Relaxed surfaces of Y3RhGa3 (Cmcm)

Miller indices refer to the conventional cell with roughly a = 4.0 Å, b = 10.9 Å, c = 14.0 Å. A slab's termination, or an adsorbate's site, needn't be the most stable one. Unless it was free, the lattice is the bulk crystal's, which may come from another functional.

A (114) slab (18 Ga, 6 Rh and 18 Y atoms), relaxed in RPBE with the first 14 atoms held:
42
Lattice="5.8928 0 0 -0.9963 20.5586 0 0 0 22.0169" pbc="T T F"
Y 1.146 18.223 10.219
Ga 1.922 0.763 10.34
Ga -0.366 7.802 10.527
Y 3.367 3.465 10.866
Y 4.791 0.08 11.038
Rh 0 5.248 11.008
Y 1.102 10.417 10.979
Ga 0.858 13.44 11.014
Rh 2.448 15.528 11.008
Ga 4.039 17.616 11.003
Y 2.526 7.032 11.15
Ga 0.366 2.694 11.49
Ga 3.971 9.734 11.677
Y 3.75 12.832 11.798
Y 2.281 20.468 7.74
Ga 3.106 2.994 7.915
Ga 0.783 10.17 7.924
Ga 2.066 15.992 8.345
Ga -0.698 20.036 8.306
Y 0.173 2.507 8.392
Y 2.156 12.959 8.36
Y 4.697 5.897 8.459
Rh 1.33 7.786 8.638
Y 3.683 9.442 8.627
Rh 3.535 18.131 8.639
Ga 1.695 5.182 8.789
Ga 5.077 12.155 9.005
Y 4.941 15.345 9.224
Y -0.044 15.711 12.793
Ga -0.18 18.9 13.012
Ga 4.198 5.315 13.228
Y 2.21 1.055 13.389
Rh 4.562 2.71 13.379
Rh 1.362 12.924 13.378
Y 1.196 4.6 13.557
Y -0.173 7.989 13.625
Ga -0.298 11.02 13.711
Ga 2.83 15.063 13.672
Y 2.741 18.096 13.657
Ga 5.11 0.327 14.093
Ga 2.786 7.503 14.102
Y 2.615 10.587 14.277

A (114) slab with N added as an adsorbate (18 Ga, 1 N, 6 Rh and 18 Y atoms), relaxed in RPBE with the first 24 atoms held:
43
Lattice="5.8928 0 0 -0.9963 20.5586 0 0 0 22.0169" pbc="T T F"
Y 2.281 20.468 6.49
Ga 3.106 2.994 6.665
Ga 0.783 10.17 6.674
Y 0.173 2.507 7.142
Y 2.156 12.959 7.11
Ga 2.066 15.992 7.095
Ga -0.698 20.036 7.056
Y 4.697 5.897 7.209
Rh 1.33 7.786 7.388
Y 3.683 9.442 7.377
Rh 3.535 18.131 7.389
Ga 1.695 5.182 7.539
Ga 5.077 12.155 7.755
Y 4.941 15.345 7.974
Y 1.146 18.223 8.969
Ga 1.922 0.763 9.09
Ga -0.366 7.802 9.277
Y 3.367 3.465 9.616
Y 1.102 10.417 9.729
Y 4.791 0.08 9.788
Rh 0 5.248 9.758
Ga 0.858 13.44 9.764
Rh 2.448 15.528 9.758
Ga 4.039 17.616 9.753
Y 2.545 7.058 9.793
Ga 0.417 2.701 10.135
Ga 3.952 9.722 10.513
Y 3.74 12.834 10.464
Y -0.081 15.705 11.536
Ga -0.21 18.804 11.794
Ga 4.204 5.471 11.941
N 2.872 20.162 11.916
Y 2.314 1.076 12.121
Rh 4.705 2.959 12.057
Rh 1.336 12.97 12.133
Y 1.209 4.669 12.246
Y -0.121 8.072 12.385
Ga 2.853 14.998 12.417
Y 2.724 18.107 12.404
Ga -0.315 11.077 12.474
Ga 2.828 7.652 12.753
Ga 5.358 0.603 12.876
Y 2.601 10.7 13.062

A (114) slab with N added as an adsorbate (18 Ga, 1 N, 6 Rh and 18 Y atoms), relaxed in RPBE with the first 24 atoms held:
43
Lattice="5.8928 0 0 -0.9963 20.5586 0 0 0 22.0169" pbc="T T F"
Y 2.281 20.468 6.49
Ga 3.106 2.994 6.665
Ga 0.783 10.17 6.674
Y 0.173 2.507 7.142
Y 2.156 12.959 7.11
Ga 2.066 15.992 7.095
Ga -0.698 20.036 7.056
Y 4.697 5.897 7.209
Rh 1.33 7.786 7.388
Y 3.683 9.442 7.377
Rh 3.535 18.131 7.389
Ga 1.695 5.182 7.539
Ga 5.077 12.155 7.755
Y 4.941 15.345 7.974
Y 1.146 18.223 8.969
Ga 1.922 0.763 9.09
Ga -0.366 7.802 9.277
Y 3.367 3.465 9.616
Y 1.102 10.417 9.729
Y 4.791 0.08 9.788
Rh 0 5.248 9.758
Ga 0.858 13.44 9.764
Rh 2.448 15.528 9.758
Ga 4.039 17.616 9.753
Y 2.531 7.066 9.814
Ga 0.361 2.719 10.04
Ga 3.965 9.731 10.455
Y 3.75 12.819 10.514
Y -0.061 15.689 11.547
Ga -0.165 18.857 11.766
N 3.061 3.374 11.963
Ga 4.264 5.248 12.01
Y 2.171 1.221 12.147
Rh 4.995 2.55 12.133
Rh 1.346 12.876 12.127
Y -0.201 7.912 12.326
Y 1.254 4.547 12.386
Ga 2.799 15.017 12.414
Y 2.736 18.058 12.401
Ga -0.318 10.972 12.47
Ga 5.111 0.199 12.86
Ga 2.749 7.43 12.851
Y 2.599 10.552 13.026

A (114) slab with N added as an adsorbate (18 Ga, 1 N, 6 Rh and 18 Y atoms), relaxed in RPBE with the first 24 atoms held:
43
Lattice="5.8928 0 0 -0.9963 20.5586 0 0 0 22.0169" pbc="T T F"
Y 2.281 20.468 6.49
Ga 3.106 2.994 6.665
Ga 0.783 10.17 6.674
Y 0.173 2.507 7.142
Y 2.156 12.959 7.11
Ga 2.066 15.992 7.095
Ga -0.698 20.036 7.056
Y 4.697 5.897 7.209
Rh 1.33 7.786 7.388
Y 3.683 9.442 7.377
Rh 3.535 18.131 7.389
Ga 1.695 5.182 7.539
Ga 5.077 12.155 7.755
Y 4.941 15.345 7.974
Y 1.146 18.223 8.969
Ga 1.922 0.763 9.09
Ga -0.366 7.802 9.277
Y 3.367 3.465 9.616
Y 1.102 10.417 9.729
Y 4.791 0.08 9.788
Rh 0 5.248 9.758
Ga 0.858 13.44 9.764
Rh 2.448 15.528 9.758
Ga 4.039 17.616 9.753
Y 2.544 7.06 9.798
Ga 0.411 2.703 10.113
Ga 3.951 9.719 10.513
Y 3.745 12.825 10.467
Y -0.084 15.683 11.545
Ga -0.261 18.822 11.656
Rh 4.712 2.962 12.025
Ga 4.194 5.463 11.954
Rh 1.318 12.941 12.131
Y 2.192 1.007 12.201
Y 1.186 4.643 12.263
Y -0.115 8.053 12.38
Ga 2.837 14.982 12.412
Ga -0.33 11.054 12.478
Y 2.668 18.107 12.477
Ga 2.835 7.642 12.761
N 2.633 20.161 12.9
Ga 5.256 0.612 12.972
Y 2.593 10.691 13.064

A (114) slab (18 Ga, 6 Rh and 18 Y atoms), relaxed in RPBE with the first 24 atoms held:
42
Lattice="5.8928 0 0 -0.9963 20.5586 0 0 0 22.0169" pbc="T T F"
Y 2.281 20.468 6.49
Ga 3.106 2.994 6.665
Ga 0.783 10.17 6.674
Y 0.173 2.507 7.142
Y 2.156 12.959 7.11
Ga 2.066 15.992 7.095
Ga -0.698 20.036 7.056
Y 4.697 5.897 7.209
Rh 1.33 7.786 7.388
Y 3.683 9.442 7.377
Rh 3.535 18.131 7.389
Ga 1.695 5.182 7.539
Ga 5.077 12.155 7.755
Y 4.941 15.345 7.974
Y 1.146 18.223 8.969
Ga 1.922 0.763 9.09
Ga -0.366 7.802 9.277
Y 3.367 3.465 9.616
Y 1.102 10.417 9.729
Y 4.791 0.08 9.788
Rh 0 5.248 9.758
Ga 0.858 13.44 9.764
Rh 2.448 15.528 9.758
Ga 4.039 17.616 9.753
Y 2.545 7.041 9.82
Ga 0.398 2.695 10.147
Ga 3.96 9.717 10.497
Y 3.749 12.832 10.492
Y -0.042 15.71 11.539
Ga -0.167 18.915 11.76
Ga 4.202 5.345 11.967
Y 2.217 1.07 12.13
Rh 4.615 2.733 12.088
Rh 1.36 12.947 12.129
Y 1.188 4.602 12.259
Y -0.15 8.008 12.374
Ga 2.843 15.065 12.413
Y 2.755 18.109 12.41
Ga -0.303 11.043 12.464
Ga 5.119 0.347 12.826
Ga 2.807 7.548 12.794
Y 2.608 10.639 13.044
